Relaxed crystal structures

Fe4Al2C (I41/amd), relaxed in r2SCAN:
{"group": "I4_1/amd", "origin": 2, "cell": {"a": 3.831, "c": 21.593}, "sites": [["Fe", "8e", 0, 0.25, 0.1238], ["Fe", "8e", 0, 0.25, 0.7852], ["Al", "8e", 0, 0.25, 0.2947], ["C", "4a", 0, 0.75, 0.125]]}
